Relaxed surfaces of LaLu3Te6 (C2/m)

Miller indices refer to the conventional cell with roughly a = 7.5 Å, b = 12.9 Å, c = 7.9 Å, beta = 108.3°. A slab's termination, or an adsorbate's site, needn't be the most stable one. Unless it was free, the lattice is the bulk crystal's, which may come from another functional.

A (10-1) slab (4 La, 12 Lu and 24 Te atoms), relaxed in r2SCAN:
40
Lattice="8.9412 0 0 0 12.9253 0 0 0 25.1222" pbc="T T F"
Te 2.453 4.345 7.486
Te 2.453 8.581 7.486
Te 2.389 0 7.728
Te 6.485 0 7.888
Te 6.578 4.348 7.968
Te 6.578 8.578 7.968
Lu 4.414 2.136 8.106
La 0.177 6.463 8.076
Lu 4.408 6.463 8.14
Lu 4.414 10.79 8.106
La 1.992 0 10.833
Lu 6.506 0 10.857
Te 4.381 2.189 11.033
Lu 6.533 4.337 11.025
Lu 6.533 8.588 11.025
Te 4.381 10.736 11.033
Te 8.616 2.173 11.068
Te 4.36 6.463 11.054
Te 8.695 6.463 11.148
Te 8.616 10.752 11.068
Te 6.446 0 13.975
Te 1.84 0 14.069
Lu 8.608 2.125 14.097
Te 1.819 4.273 14.089
Te 6.525 4.29 14.055
Te 6.525 8.636 14.055
Te 1.819 8.652 14.089
Lu 8.608 10.8 14.097
La 4.208 6.463 14.289
Lu 8.635 6.463 14.265
Lu 1.792 0 16.982
La 6.023 0 17.046
Lu 1.786 4.327 17.016
Lu 1.786 8.598 17.016
Te 8.563 2.115 17.154
Te 8.656 6.463 17.234
Te 8.563 10.81 17.154
Te 3.811 6.463 17.394
Te 3.747 2.118 17.636
Te 3.747 10.807 17.636

A (131) slab (4 La, 12 Lu and 24 Te atoms), relaxed in r2SCAN:
40
Lattice="9.9341 0 0 4.3571 11.6644 0 0 0 25.1197" pbc="T T F"
Te 10.099 5.976 7.467
Te 2.058 2.21 7.57
Te 8.201 9.917 7.704
Te 4.538 8.104 7.911
Te 8.289 0.403 7.976
Te 6.348 4.271 7.976
La 3.148 5.116 8.049
Lu 9.253 3.2 8.141
Lu 7.418 7.1 8.147
Lu 5.494 11.09 8.137
La 8.642 10.139 10.813
Lu 4.57 8.165 10.949
Lu 8.238 0.404 10.965
Lu 6.39 4.255 11.03
Te 5.387 1.432 11.077
Te 9.254 3.283 11.058
Te 3.537 5.31 11.127
Te 7.427 7.129 11.071
Te 11.673 9.168 11.063
Te 5.543 11.032 11.064
Te 8.294 0.362 14.043
Te 10.611 6.33 14.048
Te 4.567 8.149 13.993
Te 2.561 2.426 14.056
Te 6.365 4.291 14.056
Lu 11.648 9.203 14.09
Te 8.784 10.176 14.062
Lu 5.442 1.39 14.155
Lu 3.534 5.294 14.17
La 9.396 3.319 14.307
Lu 2.61 2.369 16.983
Lu 10.62 6.359 16.972
Lu 8.784 10.259 16.978
Te 5.392 1.391 17.143
La 4.955 8.342 17.071
Te 11.69 9.187 17.144
Te 3.566 5.355 17.209
Te 9.837 3.542 17.416
Te 6.046 11.249 17.55
Te 7.939 7.483 17.653

A (010) slab (2 La, 6 Lu and 12 Te atoms), relaxed in r2SCAN:
20
Lattice="7.4653 0 0 -2.5149 7.4456 0 0 0 26.4372" pbc="T T F"
Te 1.067 2.121 7.705
Te 3.884 5.325 7.705
Lu -1.257 3.723 8.301
La 0 0 9.854
Lu 2.475 3.723 9.853
Te 4.885 1.897 10.111
Te 0.066 5.549 10.111
Te 1.239 2.008 12.089
Te 3.712 5.438 12.089
Lu -1.257 3.723 12.247
Lu 2.475 3.723 14.191
Te 4.971 2.008 14.349
Te -0.021 5.438 14.349
Te 1.152 1.897 16.326
Te 3.798 5.549 16.326
La 3.733 0 16.583
Lu -1.257 3.723 16.584
Lu 2.475 3.723 18.137
Te 4.8 2.121 18.732
Te 0.151 5.325 18.732

A (001) slab (4 La, 12 Lu and 24 Te atoms), relaxed in r2SCAN:
40
Lattice="7.4632 0 0 -0.0043 12.9291 0 0 0 30.5313" pbc="T T F"
La 5.654 3.241 8.329
Te 0.607 11.909 9.743
Te 4.325 1.064 9.814
Te 4.321 5.419 9.795
Te 0.612 7.526 9.802
Te 4.3 9.705 9.783
Te 0.714 3.252 9.852
Lu 6.801 9.738 11.375
Lu 3.035 7.673 11.51
Lu 2.997 11.723 11.492
Lu 6.913 0.959 11.576
Lu 6.896 5.529 11.597
Lu 3.192 3.234 11.696
Te 5.565 7.611 13.248
Te 5.524 11.863 13.24
Te 1.906 1.066 13.276
Te 5.683 3.248 13.281
Te 1.902 5.397 13.272
Te 1.785 9.682 13.309
La 4.43 5.456 15.267
La 0.514 11.828 15.264
Te 6.728 1.107 17.25
Te 3.158 7.603 17.222
Te 3.041 3.289 17.255
Te 6.883 5.422 17.291
Te 6.841 9.673 17.283
Te 3.041 11.887 17.26
Lu 1.756 1.122 18.835
Lu 5.511 11.755 18.934
Lu 5.498 3.396 18.956
Lu 1.946 5.562 19.039
Lu 1.908 9.611 19.021
Lu 5.605 7.546 19.156
Te 4.234 1.103 20.68
Te 0.623 3.291 20.717
Te 0.643 7.58 20.749
Te 4.331 9.759 20.729
Te 0.622 11.865 20.736
Te 4.336 5.375 20.788
La 6.757 1.114 22.202
